Relaxed surfaces of Ta4N5 (I4/m)

Miller indices refer to the conventional cell with roughly a = 6.8 Å, c = 4.3 Å. A slab's termination, or an adsorbate's site, needn't be the most stable one. Unless it was free, the lattice is the bulk crystal's, which may come from another functional.

A (310) slab (25 N and 20 Ta atoms), relaxed in r2SCAN:
45
Lattice="4.2636 0 0 2.1318 10.8556 0 0 0 23.7832" pbc="T T F"
N 4.264 0.027 7.362
N 4.264 8.642 7.414
N 2.132 2.08 7.488
N 4.264 4.272 7.466
N 2.132 6.653 7.483
Ta 4.264 6.245 7.611
Ta 4.264 2.298 7.69
Ta 2.132 8.785 7.705
Ta 4.264 10.819 7.783
Ta 4.264 4.433 9.582
Ta 2.132 2.108 9.685
N 4.264 2.215 9.748
Ta 2.132 6.4 9.704
N 4.264 6.625 9.69
N 2.132 8.656 9.681
Ta 4.264 8.775 9.716
N 2.132 0.029 9.759
N 2.132 4.263 9.839
Ta 2.132 0.067 11.837
Ta 2.132 8.527 11.801
Ta 4.263 2.104 11.946
N 2.132 2.256 11.904
N 4.264 4.291 11.871
N 2.132 6.513 11.892
N 4.264 8.735 11.912
N 2.132 10.771 11.879
Ta 2.132 4.499 11.982
N 2.132 8.764 13.944
N 4.264 2.142 14.024
N 4.264 10.812 14.035
Ta 4.263 0.063 14.099
Ta 4.264 4.251 14.068
N 2.132 4.371 14.102
N 4.264 6.402 14.093
Ta 2.132 6.627 14.079
Ta 4.264 8.593 14.201
Ta 4.264 2.208 16
Ta 2.132 4.242 16.078
Ta 4.264 10.728 16.093
Ta 4.263 6.782 16.172
N 4.264 0.091 16.295
N 2.132 6.374 16.301
N 4.264 8.754 16.317
N 2.132 2.144 16.421
N 4.264 4.385 16.37

A (001) slab (25 N and 20 Ta atoms), relaxed in r2SCAN:
45
Lattice="6.8657 0 0 0 6.8657 0 0 0 23.4271" pbc="T T F"
N 3.433 3.433 7.253
N 4.699 0.653 7.357
N 0.653 2.167 7.357
N 6.212 4.699 7.357
N 2.167 6.212 7.357
Ta 2.599 1.389 7.58
Ta 5.476 2.599 7.58
Ta 1.389 4.267 7.58
Ta 4.267 5.476 7.58
Ta 4.94 0.691 9.532
Ta 0.691 1.926 9.532
Ta 6.175 4.94 9.532
Ta 1.926 6.175 9.532
N 0 0 9.615
N 2.796 1.337 9.6
N 5.529 2.796 9.6
N 1.337 4.069 9.6
N 4.069 5.529 9.6
N 4.715 0.639 11.714
Ta 2.693 1.484 11.714
N 0.639 2.151 11.714
Ta 5.381 2.693 11.714
N 3.433 3.433 11.714
Ta 1.484 4.173 11.714
N 6.227 4.715 11.714
Ta 4.173 5.381 11.714
N 2.151 6.227 11.714
N 0 0 13.812
N 2.796 1.337 13.827
N 5.529 2.796 13.827
N 1.337 4.069 13.827
N 4.069 5.529 13.827
Ta 4.94 0.691 13.895
Ta 0.691 1.926 13.895
Ta 6.175 4.94 13.895
Ta 1.926 6.175 13.895
Ta 2.599 1.389 15.847
Ta 5.476 2.599 15.847
Ta 1.389 4.267 15.847
Ta 4.267 5.476 15.847
N 4.699 0.653 16.07
N 0.653 2.167 16.07
N 6.212 4.699 16.07
N 2.167 6.212 16.07
N 3.433 3.433 16.174

A (100) slab (30 N and 24 Ta atoms), relaxed in r2SCAN:
54
Lattice="4.2636 0 0 0 13.7314 0 0 0 25.1986" pbc="T T F"
N 2.132 13.52 7.591
N 0 4.77 8.061
N 0 11.493 8.119
Ta 2.132 11.707 8.262
Ta 2.132 4.758 8.379
N 2.132 9.544 8.622
N 2.132 2.798 8.707
Ta 0 2.863 9.063
Ta 0 9.603 9.056
Ta 2.132 0.758 9.167
N 0 7.491 9.394
N 0 0.712 9.571
Ta 2.132 7.711 9.551
Ta 0 5.504 10.168
N 2.132 5.491 10.247
Ta 0 12.295 10.164
N 2.132 12.487 10.152
N 0 3.439 10.924
N 0 10.353 10.896
N 2.132 1.281 11.494
Ta 0 8.327 11.517
Ta 0 1.409 11.637
N 2.132 8.16 11.615
N 0 6.276 12.243
N 0 13.131 12.246
Ta 2.132 6.083 12.33
Ta 2.132 13.005 12.358
Ta 0 4.159 12.84
Ta 0 11.081 12.869
N 2.132 4.033 12.953
N 2.132 10.888 12.956
Ta 2.132 2.024 13.561
N 0 9.004 13.584
N 0 2.152 13.704
Ta 2.132 8.837 13.682
N 2.132 6.811 14.303
N 2.132 13.725 14.275
N 0 4.677 15.046
Ta 2.132 4.869 15.034
N 0 11.673 14.952
Ta 2.132 11.66 15.03
N 2.132 2.721 15.627
Ta 0 9.453 15.648
N 2.132 9.673 15.805
Ta 0 2.675 16.031
Ta 2.132 0.57 16.136
Ta 2.132 7.561 16.143
N 0 0.635 16.491
N 0 7.62 16.577
Ta 0 12.406 16.819
Ta 0 5.457 16.936
N 2.132 5.671 17.08
N 2.132 12.394 17.137
N 0 3.644 17.607

A (100) slab (15 N and 12 Ta atoms), relaxed in r2SCAN with the first 9 atoms held:
27
Lattice="4.2636 0 0 0 6.8657 0 0 0 24.5685" pbc="T T F"
N 2.132 1.315 10.883
Ta 0 1.49 10.977
N 0 6.236 11.568
Ta 2.132 6.141 11.743
Ta 0 4.157 12.195
N 2.132 4.063 12.371
Ta 2.132 1.942 12.961
N 0 2.118 13.055
N 2.132 0 13.686
N 0 4.746 7.431
Ta 2.132 4.773 7.756
N 2.132 2.702 7.986
Ta 0 2.829 8.404
N 0 0.701 8.863
Ta 2.132 0.803 8.87
Ta 0 5.487 9.488
N 2.132 5.487 9.646
N 0 3.463 10.275
N 0 4.74 14.395
Ta 2.132 4.868 14.417
N 2.132 2.753 14.981
Ta 0 2.692 15.39
Ta 2.132 0.632 15.55
N 0 0.687 15.921
Ta 0 5.462 16.321
N 2.132 5.639 16.492
N 0 3.634 16.972

A (321) slab (30 N and 24 Ta atoms), relaxed in r2SCAN:
54
Lattice="5.3022 0 0 1.0168 10.9003 0 0 0 24.9529" pbc="T T F"
N 0.78 3.802 7.548
N 1.658 6.686 7.924
Ta 4.259 10.623 7.926
N 2.715 9.526 8.033
Ta 4.526 2.782 8.232
N 2.725 1.567 8.316
Ta 5.453 5.496 8.455
Ta 1.175 8.474 8.521
N 3.591 4.424 8.77
N 4.498 7.324 9.207
Ta 1.905 3.223 9.263
N 5.386 10.129 9.538
Ta 2.773 6.094 9.693
N 5.384 2.15 9.836
Ta 3.491 9.06 10.013
N 0.882 5.047 10.184
Ta 3.615 1.103 10.368
N 1.732 7.89 10.488
N 2.848 10.821 11.003
Ta 5.252 6.791 11.17
N 2.646 2.756 11.3
Ta 1.015 9.725 11.382
N 3.617 5.672 11.632
Ta 0.781 1.607 11.692
N 4.494 8.589 11.941
Ta 1.9 4.609 11.961
N 4.335 0.509 12.366
N 5.413 3.4 12.587
N 0.967 6.221 13.012
Ta 3.562 10.201 12.992
Ta 3.664 2.303 13.261
N 1.845 9.138 13.321
Ta 4.446 5.085 13.57
N 1.799 1.154 13.653
Ta 5.513 8.019 13.783
N 2.614 3.99 13.95
N 3.73 6.92 14.465
Ta 0.831 2.807 14.584
N 4.58 9.763 14.769
Ta 1.971 5.75 14.94
N 4.363 1.76 15.117
Ta 2.689 8.716 15.26
N 5.378 4.681 15.415
Ta 2.54 0.687 15.69
N 0.964 7.486 15.745
N 1.871 10.386 16.183
Ta 4.287 6.336 16.432
Ta 5.311 9.314 16.498
N 1.72 2.342 16.637
Ta 5.222 1.128 16.721
N 2.747 5.284 16.92
Ta 1.203 4.187 17.027
N 3.804 8.124 17.029
N 3.666 0.107 17.405
